Relaxed structures: Pm-3m ZrIr3(111) on P63/mmc Ru(10-11)

2 cells of ZrIr3(111) on 4 of Ru(10-11), with [10-1] along [1-210]; the film is strained by +0.8% and −3.2% in the plane and +0.7% along its normal. The learned potential PET-MAD placed the film on the substrate, for up to three pairs of terminations. DFT then relaxed up to 6 Å on each side of the interface, with the rest of the substrate held and the rest of the film rigid, and the same atoms of each slab alone.

The interface (36 Ir, 48 Ru and 12 Zr atoms), relaxed in r2SCAN+rVV10:
96
Lattice="-5.3983 0 0 0 -9.7305 0 0 0 38.4" pbc="T T F"
Ru -2.7 -5.038 7.227
Ru -0.001 -5.038 7.227
Ru -4.05 -0.173 7.227
Ru -1.351 -0.173 7.227
Ru -4.049 -7.259 7.511
Ru -1.35 -7.259 7.511
Ru -2.699 -2.393 7.511
Ru 0 -2.393 7.511
Ru -2.701 -8.813 9.183
Ru -0.002 -8.813 9.183
Ru -4.051 -3.947 9.183
Ru -1.352 -3.947 9.183
Ru -2.7 -6.187 9.487
Ru 0 -6.187 9.487
Ru -4.049 -1.321 9.487
Ru -1.35 -1.321 9.487
Ru -4.049 -7.674 11.237
Ru -1.35 -7.674 11.237
Ru -2.7 -2.808 11.237
Ru -0.001 -2.808 11.237
Ru -4.049 -5.054 11.573
Ru -1.35 -5.054 11.573
Ru -2.7 -0.189 11.573
Ru 0 -0.189 11.573
Ru -2.699 -6.549 13.281
Ru -0.001 -6.549 13.28
Ru -4.049 -1.675 13.268
Ru -1.35 -1.669 13.255
Ru -4.049 -8.778 13.621
Ru -1.35 -8.77 13.623
Ru -5.395 -3.929 13.593
Ru -2.704 -3.929 13.593
Ru -4.049 -5.409 15.323
Ru -1.35 -5.398 15.295
Ru -5.384 -0.513 15.319
Ru -2.715 -0.513 15.319
Ru -1.35 -2.797 15.62
Ru -2.7 -7.677 15.722
Ru 0 -7.677 15.722
Ru -4.049 -2.797 15.655
Ru -5.394 -4.272 17.35
Ru -2.704 -4.272 17.35
Ru -1.35 -9.198 17.408
Ru -4.049 -9.2 17.518
Ru -1.35 -6.439 17.628
Ru -5.397 -1.719 17.562
Ru -2.701 -1.719 17.562
Ru -4.049 -6.439 17.759
Ir -1.35 -3.004 19.568
Ir -2.694 -5.402 19.762
Ir -0.006 -5.402 19.762
Zr -4.049 -2.957 19.771
Ir -5.371 -0.463 19.754
Ir -2.727 -0.463 19.754
Ir -4.049 -7.882 19.868
Zr -1.35 -7.848 19.912
Ir -2.696 -3.78 22.025
Ir -0.004 -3.78 22.025
Ir -5.397 -8.64 22.133
Ir -2.701 -8.64 22.133
Zr -4.049 -6.2 22.115
Ir -1.35 -6.201 22.088
Ir -4.049 -1.355 22.053
Zr -1.35 -1.353 22.061
Ir -2.698 -2.187 24.348
Ir -0.002 -2.187 24.348
Zr -4.049 -9.493 24.395
Ir -1.35 -9.5 24.373
Ir -5.397 -7.046 24.386
Ir -2.7 -7.046 24.386
Ir -4.049 -4.61 24.354
Zr -1.35 -4.61 24.367
Ir -4.049 -7.899 26.661
Zr -1.35 -7.899 26.661
Ir -5.398 -5.467 26.661
Ir -2.7 -5.465 26.661
Zr -4.049 -3.033 26.661
Ir -1.35 -3.034 26.661
Ir -2.699 -0.602 26.661
Ir -0.001 -0.6 26.661
Ir -5.396 -8.735 28.947
Ir -2.7 -8.733 28.947
Ir -1.35 -6.292 28.947
Ir -2.696 -3.87 28.947
Ir -0.001 -3.867 28.947
Ir -4.05 -1.426 28.947
Zr -4.051 -6.304 28.962
Zr -1.352 -1.439 28.962
Zr -4.046 -9.576 31.188
Ir -1.348 -9.583 31.173
Ir -5.394 -7.146 31.178
Ir -2.704 -7.143 31.178
Ir -4.047 -4.717 31.173
Zr -1.346 -4.71 31.188
Ir -2.695 -2.281 31.178
Ir -0.004 -2.278 31.178

The strained slab of Pm-3m ZrIr3(111) alone (36 Ir and 12 Zr atoms), relaxed in r2SCAN+rVV10:
48
Lattice="-5.3983 0 0 0 -9.7305 0 0 0 25.6" pbc="T T F"
Zr -1.351 -7.792 7.038
Zr -4.05 -2.927 7.038
Ir -4.05 -7.759 7.142
Ir -5.389 -5.359 7.147
Ir -2.711 -5.359 7.147
Ir -1.351 -2.893 7.142
Ir -2.689 -0.494 7.147
Ir -0.012 -0.494 7.146
Ir -2.688 -8.631 9.344
Ir -0.013 -8.631 9.344
Ir -5.387 -3.766 9.344
Ir -2.712 -3.766 9.344
Zr -4.05 -6.207 9.376
Ir -1.351 -6.236 9.352
Ir -4.05 -1.371 9.352
Zr -1.35 -1.342 9.376
Zr -4.05 -9.483 11.649
Ir -1.351 -9.482 11.643
Ir -2.699 -7.053 11.641
Ir -0.002 -7.053 11.641
Ir -4.05 -4.617 11.643
Zr -1.351 -4.617 11.649
Ir -2.701 -2.188 11.641
Ir 0 -2.188 11.641
Ir -4.05 -7.892 13.938
Zr -1.351 -7.892 13.938
Ir -2.701 -5.458 13.937
Ir 0 -5.46 13.938
Zr -4.05 -3.026 13.938
Ir -1.351 -3.027 13.938
Ir -2.7 -0.595 13.938
Ir -0.002 -0.593 13.937
Ir -5.397 -8.728 16.223
Ir -2.701 -8.726 16.224
Zr -4.052 -6.297 16.239
Ir -1.351 -6.285 16.224
Ir -2.697 -3.863 16.223
Ir -0.002 -3.861 16.224
Ir -4.051 -1.419 16.224
Zr -1.353 -1.432 16.239
Ir -1.349 -9.576 18.449
Ir -4.048 -4.71 18.449
Zr -4.047 -9.569 18.465
Ir -5.395 -7.139 18.455
Ir -2.704 -7.136 18.455
Zr -1.347 -4.704 18.465
Ir -2.696 -2.274 18.455
Ir -0.005 -2.271 18.455
